Relaxed structures: P63/mcm Zr5Al3C(0001) on P63/mmc Hf(0001)

1 cell of Zr5Al3C(0001) on 7 of Hf(0001), with [11-20] along [5-4-10]; the film is strained by +1.5% and +1.5% in the plane and −1.8% along its normal. The learned potential PET-MAD placed the film on the substrate, for up to three pairs of terminations. DFT then relaxed up to 6 Å on each side of the interface, with the rest of the substrate held and the rest of the film rigid, and the same atoms of each slab alone.

The interface (15 Al, 5 C, 35 Hf and 25 Zr atoms), relaxed in r2SCAN+rVV10:
80
Lattice="-1.5914 8.269 0 -6.3655 -5.5126 0 0 0 38.4" pbc="T T F"
Hf -6.369 -1.838 7.169
Hf -3.186 -1.838 7.169
Hf -4.778 0.919 7.169
Hf -1.595 0.919 7.169
Hf -6.369 3.675 7.169
Hf -3.186 3.675 7.169
Hf -1.595 6.431 7.169
Hf -6.366 -3.676 9.59
Hf -4.775 -0.92 9.59
Hf -1.592 -0.92 9.59
Hf -6.366 1.836 9.59
Hf -3.183 1.836 9.59
Hf -4.775 4.593 9.59
Hf -1.592 4.593 9.59
Hf -6.365 -1.837 12.152
Hf -3.183 -1.837 12.152
Hf -4.774 0.919 12.152
Hf -1.591 0.919 12.152
Hf -6.365 3.675 12.152
Hf -3.183 3.675 12.152
Hf -1.591 6.431 12.152
Hf -6.536 -3.619 14.56
Hf -6.345 1.684 14.563
Hf -4.642 4.69 14.565
Hf -4.732 -0.982 14.721
Hf -1.571 -0.849 14.725
Hf -3.26 1.831 14.721
Hf -1.596 4.59 14.729
Hf -6.384 3.695 16.498
Hf -6.177 -2.005 17.142
Hf -1.549 6.678 17.146
Hf -3.445 3.6 17.151
Hf -3.042 -1.834 17.536
Hf -4.86 0.774 17.543
Hf -1.672 1.052 17.532
C -3.184 -0.001 18.774
Zr -6.372 3.642 18.973
Zr -1.579 4.586 19.039
Al -4.149 4.954 20.233
Zr -4.618 -1.213 20.258
Zr -1.416 -0.643 20.264
Al -6.375 1.101 20.283
Zr -3.521 1.846 20.26
Al -0.627 2.202 20.262
C -3.186 -0.005 21.609
Zr -6.358 3.675 21.699
Zr -1.614 4.58 21.657
Al -5.732 -2.198 23.026
Zr -2.832 -1.849 23.022
Zr -4.952 0.607 23.033
Zr -1.769 1.213 23.026
Al -3.817 3.285 23.048
Al -1.594 7.152 23.011
C -3.18 -0.011 24.422
Zr -6.361 3.664 24.424
Zr -1.587 4.583 24.422
Zr -4.598 -1.245 25.801
Zr -1.401 -0.625 25.8
Al -6.359 1.085 25.802
Zr -3.537 1.834 25.802
Al -0.638 2.192 25.801
Al -4.13 4.954 25.802
C -3.179 -0.014 27.194
Zr -6.363 3.662 27.156
Zr -1.589 4.58 27.161
Zr -2.827 -1.848 28.537
Zr -4.946 0.597 28.535
Zr -1.768 1.211 28.535
Al -5.782 -2.267 28.634
Al -3.834 3.367 28.641
Al -1.516 7.13 28.638
C -3.184 -0.012 30.06
Zr -6.365 3.666 30.128
Zr -1.588 4.577 30.124
Zr -4.652 -1.284 31.155
Zr -1.352 -0.646 31.153
Al -6.351 1.086 31.243
Zr -3.548 1.894 31.156
Al -0.648 2.182 31.256
Al -4.137 4.963 31.251

The strained slab of P63/mcm Zr5Al3C(0001) alone (15 Al, 5 C and 25 Zr atoms), relaxed in r2SCAN+rVV10:
45
Lattice="-1.5914 8.269 0 -6.3655 -5.5126 0 0 0 25.6" pbc="T T F"
Zr -6.371 3.651 6.652
Zr -1.588 4.597 6.652
C -3.171 -0.014 7.645
Al -6.406 1.106 7.946
Al -0.611 2.227 7.946
Al -4.139 4.911 7.943
Zr -4.749 -1.346 8.117
Zr -1.214 -0.693 8.114
Zr -3.588 2.009 8.118
C -3.175 -0.013 9.188
Zr -6.371 3.68 9.304
Zr -1.607 4.575 9.303
Zr -2.838 -1.852 10.739
Zr -4.975 0.609 10.744
Zr -1.774 1.222 10.74
Al -5.75 -2.215 10.761
Al -3.836 3.308 10.763
Al -1.579 7.151 10.758
C -3.196 -0.007 12.108
Zr -6.377 3.668 12.11
Zr -1.604 4.587 12.108
Zr -4.614 -1.241 13.486
Zr -1.417 -0.621 13.486
Al -6.375 1.089 13.488
Zr -3.553 1.839 13.488
Al -0.654 2.196 13.486
Al -4.146 4.958 13.488
Zr -6.379 3.666 14.841
Zr -1.605 4.584 14.847
C -3.195 -0.01 14.88
Zr -2.843 -1.843 16.223
Zr -4.962 0.601 16.22
Zr -1.784 1.215 16.221
Al -5.798 -2.263 16.32
Al -3.85 3.371 16.326
Al -1.532 7.134 16.324
C -3.2 -0.008 17.745
Zr -6.381 3.67 17.814
Zr -1.604 4.582 17.809
Zr -4.668 -1.28 18.84
Zr -1.368 -0.642 18.839
Zr -3.565 1.898 18.841
Al -6.367 1.091 18.929
Al -0.665 2.186 18.941
Al -4.153 4.968 18.937

The interface (15 Al, 5 C, 35 Hf and 25 Zr atoms), relaxed in r2SCAN+rVV10:
80
Lattice="-1.5914 8.269 0 -6.3655 -5.5126 0 0 0 38.4" pbc="T T F"
Hf -6.369 -1.838 6.858
Hf -3.186 -1.838 6.858
Hf -4.778 0.919 6.858
Hf -1.595 0.919 6.858
Hf -6.369 3.675 6.858
Hf -3.186 3.675 6.858
Hf -1.595 6.431 6.858
Hf -6.366 -3.676 9.279
Hf -4.775 -0.92 9.279
Hf -1.592 -0.92 9.279
Hf -6.366 1.836 9.279
Hf -3.183 1.836 9.279
Hf -4.775 4.593 9.279
Hf -1.592 4.593 9.279
Hf -6.365 -1.837 11.842
Hf -3.183 -1.837 11.842
Hf -4.774 0.919 11.842
Hf -1.591 0.919 11.842
Hf -6.365 3.675 11.842
Hf -3.183 3.675 11.842
Hf -1.591 6.431 11.842
Hf -6.384 -3.705 14.295
Hf -3.21 1.864 14.305
Hf -1.563 4.601 14.296
Hf -1.618 -0.975 14.425
Hf -4.705 -0.904 14.439
Hf -6.366 1.839 14.385
Hf -4.824 4.658 14.426
Hf -6.394 -1.9 16.724
Hf -1.627 0.941 16.734
Hf -3.146 3.675 16.731
Hf -4.754 0.989 16.84
Hf -6.46 3.662 16.821
Hf -1.545 6.358 16.832
Hf -3.192 -1.847 17.172
Al -5.426 -0.595 19.136
Al -4.763 3.871 19.147
Al -0.989 -0.558 19.158
Zr -6.191 -3.409 19.379
Zr -3.045 1.529 19.383
Zr -1.94 4.617 19.384
Zr -6.366 1.822 20.294
Zr -3.207 -1.839 20.461
C -1.605 2.755 20.563
Al -4.749 -3.904 21.912
Al -4.2 0.544 21.939
Al -2.229 6.116 21.919
Zr -6.521 -1.511 22.009
Zr -1.242 0.883 22.017
Zr -3.407 3.383 22.018
Zr -3.198 -1.85 23.336
Zr -6.378 1.847 23.342
C -1.602 2.756 23.345
Zr -6.191 -3.371 24.752
Al -5.428 -0.553 24.752
Al -0.964 -0.548 24.753
Zr -3.023 1.522 24.752
Al -4.783 3.852 24.753
Zr -1.962 4.601 24.753
Zr -3.194 -1.838 26.133
Zr -6.378 1.835 26.134
C -1.603 2.754 26.132
Al -4.761 -3.869 27.487
Zr -6.545 -1.525 27.504
Al -4.17 0.535 27.484
Zr -1.248 0.903 27.504
Zr -3.382 3.37 27.503
Al -2.247 6.086 27.49
Zr -3.197 -1.833 28.892
Zr -6.382 1.834 28.894
C -1.603 2.755 29.073
Zr -6.012 -3.436 30.171
Al -0.964 -0.58 30.235
Al -5.406 -0.533 30.235
Zr -3.174 1.395 30.167
Al -4.815 3.868 30.215
Zr -1.998 4.792 30.171
C -1.608 2.758 30.606
Zr -3.206 -1.849 31.572
Zr -6.378 1.845 31.574

The strained slab of P63/mcm Zr5Al3C(0001) alone (15 Al, 5 C and 25 Zr atoms), relaxed in r2SCAN+rVV10:
45
Lattice="-1.5914 8.269 0 -6.3655 -5.5126 0 0 0 25.6" pbc="T T F"
Al -5.446 -0.558 6.577
Al -0.987 -0.547 6.574
Al -4.834 3.866 6.667
Zr -6.151 -3.395 6.75
Zr -3.079 1.5 6.753
Zr -1.991 4.641 6.753
Zr -3.213 -1.8 7.767
Zr -6.423 1.804 7.766
C -1.617 2.752 7.828
Al -4.754 -3.879 9.26
Al -4.199 0.528 9.29
Al -2.271 6.095 9.291
Zr -6.55 -1.526 9.366
Zr -1.255 0.895 9.365
Zr -3.399 3.369 9.378
Zr -3.213 -1.846 10.715
Zr -6.393 1.837 10.712
C -1.608 2.749 10.684
Zr -6.21 -3.373 12.117
Al -5.446 -0.556 12.117
Al -0.982 -0.551 12.119
Zr -3.041 1.52 12.117
Al -4.801 3.85 12.118
Zr -1.98 4.599 12.119
Zr -3.212 -1.841 13.498
Zr -6.396 1.833 13.499
C -1.621 2.752 13.498
Al -4.188 0.532 14.85
Al -4.779 -3.871 14.852
Zr -6.563 -1.528 14.87
Zr -1.266 0.901 14.87
Zr -3.4 3.367 14.868
Al -2.265 6.083 14.855
Zr -3.215 -1.835 16.258
Zr -6.4 1.832 16.259
C -1.622 2.753 16.439
Zr -6.03 -3.439 17.536
Zr -3.192 1.393 17.533
Zr -2.017 4.79 17.536
Al -0.982 -0.582 17.601
Al -5.424 -0.536 17.6
Al -4.833 3.865 17.581
C -1.627 2.755 17.971
Zr -3.224 -1.851 18.938
Zr -6.396 1.843 18.939
